Relaxed surfaces of K3BiO (Cm)

Miller indices refer to the conventional cell with roughly a = 10.4 Å, b = 18.2 Å, c = 6.0 Å, beta = 123.6°. A slab's termination, or an adsorbate's site, needn't be the most stable one. Unless it was free, the lattice is the bulk crystal's, which may come from another functional.

A (20-1) slab (9 Bi, 27 K and 9 O atoms), relaxed in r2SCAN+rVV10 with the first 15 atoms held:
45
Lattice="10.5548 0 0 -5.1599 9.2075 0 0 0 29.1388" pbc="T T F"
K 0.087 0.149 12.613
K 5.557 3.195 13.218
K 0.071 6.41 13.218
Bi 1.941 3.313 13.978
Bi 7.122 0.109 14.4
Bi -3.387 6.267 14.4
O 1 1.706 14.799
O 3.644 3.238 15.124
O 1.044 4.762 15.124
K 3.545 6.051 15.136
K 3.396 0.482 15.553
K -1.24 3.198 15.553
K 5.322 9.083 16.074
K 5.777 3.133 16.526
K -0.091 6.571 16.526
K 3.548 6.055 8.207
K 3.951 0.075 8.285
K -1.866 3.483 8.285
Bi 0.101 0.173 9.052
Bi 5.334 3.204 9.748
Bi 0.187 6.22 9.748
O 4.59 7.835 10.042
O 1.859 0.15 10.12
O -0.778 1.695 10.12
K 1.734 2.959 10.083
K 7.465 0.154 10.517
K -3.515 6.587 10.517
K 3.585 6.119 11.53
K 3.916 0.086 11.628
K -1.84 3.459 11.628
K 1.88 3.208 17.374
K 7.049 0.283 17.996
K -3.2 6.287 17.996
Bi 3.712 6.336 18.775
Bi 3.622 0.069 19.45
Bi -1.71 3.194 19.45
O 2.748 4.69 19.538
O 5.455 6.249 19.863
O 2.785 7.813 19.863
K 5.105 3.61 20.287
K 0.653 6.218 20.287
K 5.242 8.946 20.265
K 1.635 2.79 20.806
K 6.887 0.447 21.265
K -2.977 6.227 21.265

A (010) slab (6 Bi, 18 K and 6 O atoms), relaxed in r2SCAN+rVV10:
30
Lattice="6.0069 0 0 -0.331 8.5857 0 0 0 31.4682" pbc="T T F"
K -0.08 5.826 7.755
K 2.658 8.134 8.11
K -0.027 2.048 8.543
Bi 2.916 4.144 8.527
O 0.52 8.117 9.385
Bi 5.325 8.043 11.056
O 5.248 1.449 11.179
K 2.429 1.663 11.276
K 2.172 6.103 11.315
K 5.113 3.926 11.375
O 0.781 8.029 12.522
K 5.895 1.672 13.869
Bi 2.701 4.063 14.301
K 5.71 6.186 14.301
K 2.385 8.103 14.583
K 5.554 3.81 16.885
K 2.872 1.893 17.167
Bi 5.539 8.356 17.167
K 2.726 5.965 17.599
O 3.95 3.736 18.947
K 1.944 8.219 20.093
K 5.341 1.81 20.153
K 5.267 5.956 20.192
O 2.079 5.742 20.29
Bi 2.487 3.75 20.412
O 3.689 3.824 22.083
K 2.811 6.341 22.925
Bi -0.253 8.436 22.941
K 5.827 3.842 23.358
K 3.089 1.533 23.714

A (20-1) slab (9 Bi, 27 K and 9 O atoms), relaxed in r2SCAN+rVV10 with the first 18 atoms held:
45
Lattice="10.5548 0 0 -5.1599 9.2075 0 0 0 29.4532" pbc="T T F"
K 1.891 3.227 12.008
K 7.034 0.28 12.613
K -3.194 6.273 12.613
Bi 3.744 6.391 13.373
Bi 3.577 0.137 13.795
Bi -1.629 3.187 13.795
O 2.803 4.784 14.194
O 5.447 6.317 14.519
O 2.847 7.84 14.519
K 5.349 9.129 14.531
K 5.199 3.56 14.948
K 0.564 6.276 14.948
K 1.731 2.954 15.469
K 6.872 0.442 15.921
K -2.974 6.211 15.921
K 3.694 6.305 16.84
K 3.769 0.144 17.445
K -1.717 3.358 17.445
K 5.607 2.995 7.698
K -0.129 6.356 7.698
K 5.238 8.939 8.355
Bi 1.89 3.225 8.487
Bi 7.163 5.953 9.155
Bi 1.692 9.159 9.155
O 0.994 1.696 9.471
O 3.635 3.201 9.583
O 1.016 4.736 9.583
K 3.499 5.972 9.618
K 3.167 0.352 10.099
K -1.241 2.934 10.099
K 5.655 3.049 11.065
K -0.105 6.424 11.065
Bi 0.123 0.21 18.277
Bi 5.434 3.212 18.807
Bi 0.146 6.311 18.807
O 4.609 7.866 19.276
O 1.839 0.168 19.427
O -0.752 1.686 19.427
K 1.746 2.979 19.513
K 7.476 0.138 19.613
K -3.535 6.589 19.613
K 3.454 5.896 20.427
K 4.047 0.163 20.792
K -1.837 3.61 20.792
K 0.089 0.152 21.538

A (001) slab (9 Bi, 27 K and 9 O atoms), relaxed in r2SCAN+rVV10 with the first 18 atoms held:
45
Lattice="10.2922 0 0 -5.1461 9.1067 0 0 0 30.5927" pbc="T T F"
K 6.013 0 12.23
K 1.143 3.401 12.791
K 6.289 5.706 12.791
K 9.652 0 13.618
O 4.087 0 13.785
K 4.741 2.686 14.189
K -0.405 6.421 14.189
Bi 2.676 0 15.251
Bi 8.268 3.017 15.26
Bi 3.122 6.09 15.26
K 5.967 0 16.349
O 3.478 1.507 16.393
O -1.668 7.6 16.393
K 1.369 3.179 16.611
K 6.515 5.927 16.611
K 9.326 0 17.241
K 4.456 3.401 17.802
K -0.69 5.706 17.802
K 7.815 3.233 8.375
K -1.134 9.009 8.477
O 1.45 0.084 9.079
K 1.645 2.874 9.253
K 6.453 6.438 9.28
Bi 9.943 0.125 10.061
Bi 4.986 2.968 10.417
Bi -0.471 5.929 10.389
K 3.108 6.013 11.233
O 5.191 7.642 11.322
K 2.611 0.001 11.543
O 0.198 1.522 11.462
K 8.334 3.049 11.787
K 2.876 0.013 18.606
O 2.098 9.056 18.75
K 2.863 6.47 18.899
K 8.013 2.607 19.179
Bi 1.335 2.923 20.205
Bi 6.619 6.267 20.389
Bi 0.948 8.981 20.459
O 1.904 7.332 21.253
K 4.159 9.058 21.265
O 7.121 1.341 21.41
K -0.183 5.759 21.643
K 3.396 5.353 21.956
K 2.584 0.28 22.139
K 7.033 3.462 22.543

A (22-1) slab (9 Bi, 27 K and 9 O atoms), relaxed in r2SCAN+rVV10 with the first 15 atoms held:
45
Lattice="10.4602 0 0 1.804 10.518 0 0 0 27.9427" pbc="T T F"
Bi 7.514 8.02 12.049
K 4.159 6.864 12.181
O 5.807 9.122 12.355
K 3.678 10.489 12.706
O 6.82 6.251 12.774
K 10.925 9.187 12.868
K 5.711 0.722 13.072
Bi 9.019 2.202 13.836
O 8.431 8.672 13.767
K 5.872 4.26 13.9
K 1.955 3.518 14.156
K 8.836 6.062 14.699
K 5.895 8.197 15.112
Bi 2.136 7.002 15.277
K 9.599 9.473 15.894
K 9.698 0.089 7.202
Bi 9.001 4.131 7.689
O 8.675 2.172 8.155
O 7.216 4.891 8.332
K 6.116 2.418 8.384
K 1.916 4.865 8.485
K 5.152 6.168 8.72
K 9.33 7.225 8.936
O 9.984 4.663 9.444
Bi 2.174 8.391 9.599
K 5.264 10.185 9.845
K 10.227 1.964 10.32
Bi 3.737 3.084 10.98
K 7.599 4.299 10.987
K 11.237 5.367 11.62
K 0.73 0.219 16.286
Bi 4.089 1.386 16.534
O 2.379 2.522 16.663
K 7.366 2.633 16.964
K 10.587 3.818 17.074
O 5.103 10.227 17.379
K 3.965 4.631 17.544
Bi 7.256 6.187 17.914
K 4.053 8.136 18.226
O 4.95 2.115 18.254
K 10.448 7.472 18.938
Bi 9.15 0.479 19.13
K 7.356 9.915 19.061
K 2.173 1.447 19.253
K 6.809 3.19 20.053

A (31-1) slab (12 Bi, 36 K and 12 O atoms), relaxed in r2SCAN+rVV10 with the first 22 atoms held:
60
Lattice="10.5548 0 0 -3.3564 13.2019 0 0 0 28.8616" pbc="T T F"
O 2.847 11.042 12.375
O 5.447 9.624 12.932
K 5.069 0.037 13.017
O 2.803 8.079 13.191
K 0.564 9.743 13.346
K 7.034 3.309 13.368
Bi -1.629 6.447 13.405
K 5.199 7.216 14.341
K 7.58 10.039 14.276
K 1.966 0.317 14.545
Bi 3.577 3.609 14.521
K 1.731 6.842 15.047
K 3.694 10.463 15.097
Bi 8.904 0.705 15.209
K -0.046 3.677 15.285
O 8.007 2.473 15.745
O 0.052 1.056 16.303
K 6.872 4.67 16.388
O 4.607 12.713 16.561
K 5.724 1.175 16.717
K -1.717 7.942 16.739
Bi 0.175 11.08 16.775
K -0.348 7.386 6.877
K 5.799 4.071 7.77
Bi 7.008 7.447 8.014
K 7.674 10.819 8.121
Bi 2.002 4.504 8.35
K 3.624 7.504 8.449
O 1.202 6.371 8.579
K -0.167 1.509 8.873
O 3.729 4.921 9.386
O 1.007 3.645 9.928
K -1.147 5.381 9.863
K 1.811 12.006 9.928
Bi 7.154 1.837 10.249
K 3.453 2.554 10.844
K 5.761 5.396 10.894
K 7.581 8.886 11.192
Bi -1.609 12.345 11.211
K 1.878 5.969 11.521
Bi 3.749 9.276 11.83
K 5.369 12.225 11.812
K 0.034 2.623 11.972
K 7.123 11.8 17.517
K 2.134 1.887 17.567
K 3.868 5.184 17.709
Bi 5.399 8.445 17.891
K 8.79 1.894 18.364
Bi 0.415 5.35 18.422
K 3.573 11.42 18.41
K 1.586 8.405 19.045
O -0.881 6.762 19.164
O -0.168 3.664 19.437
O 2.055 5.835 19.578
Bi 5.331 2.786 19.897
K 8.294 8.729 19.898
K 0.57 12.84 20.192
K 8.258 4.816 20.483
K 4.345 6.356 20.651
K 1.916 3.648 21.027
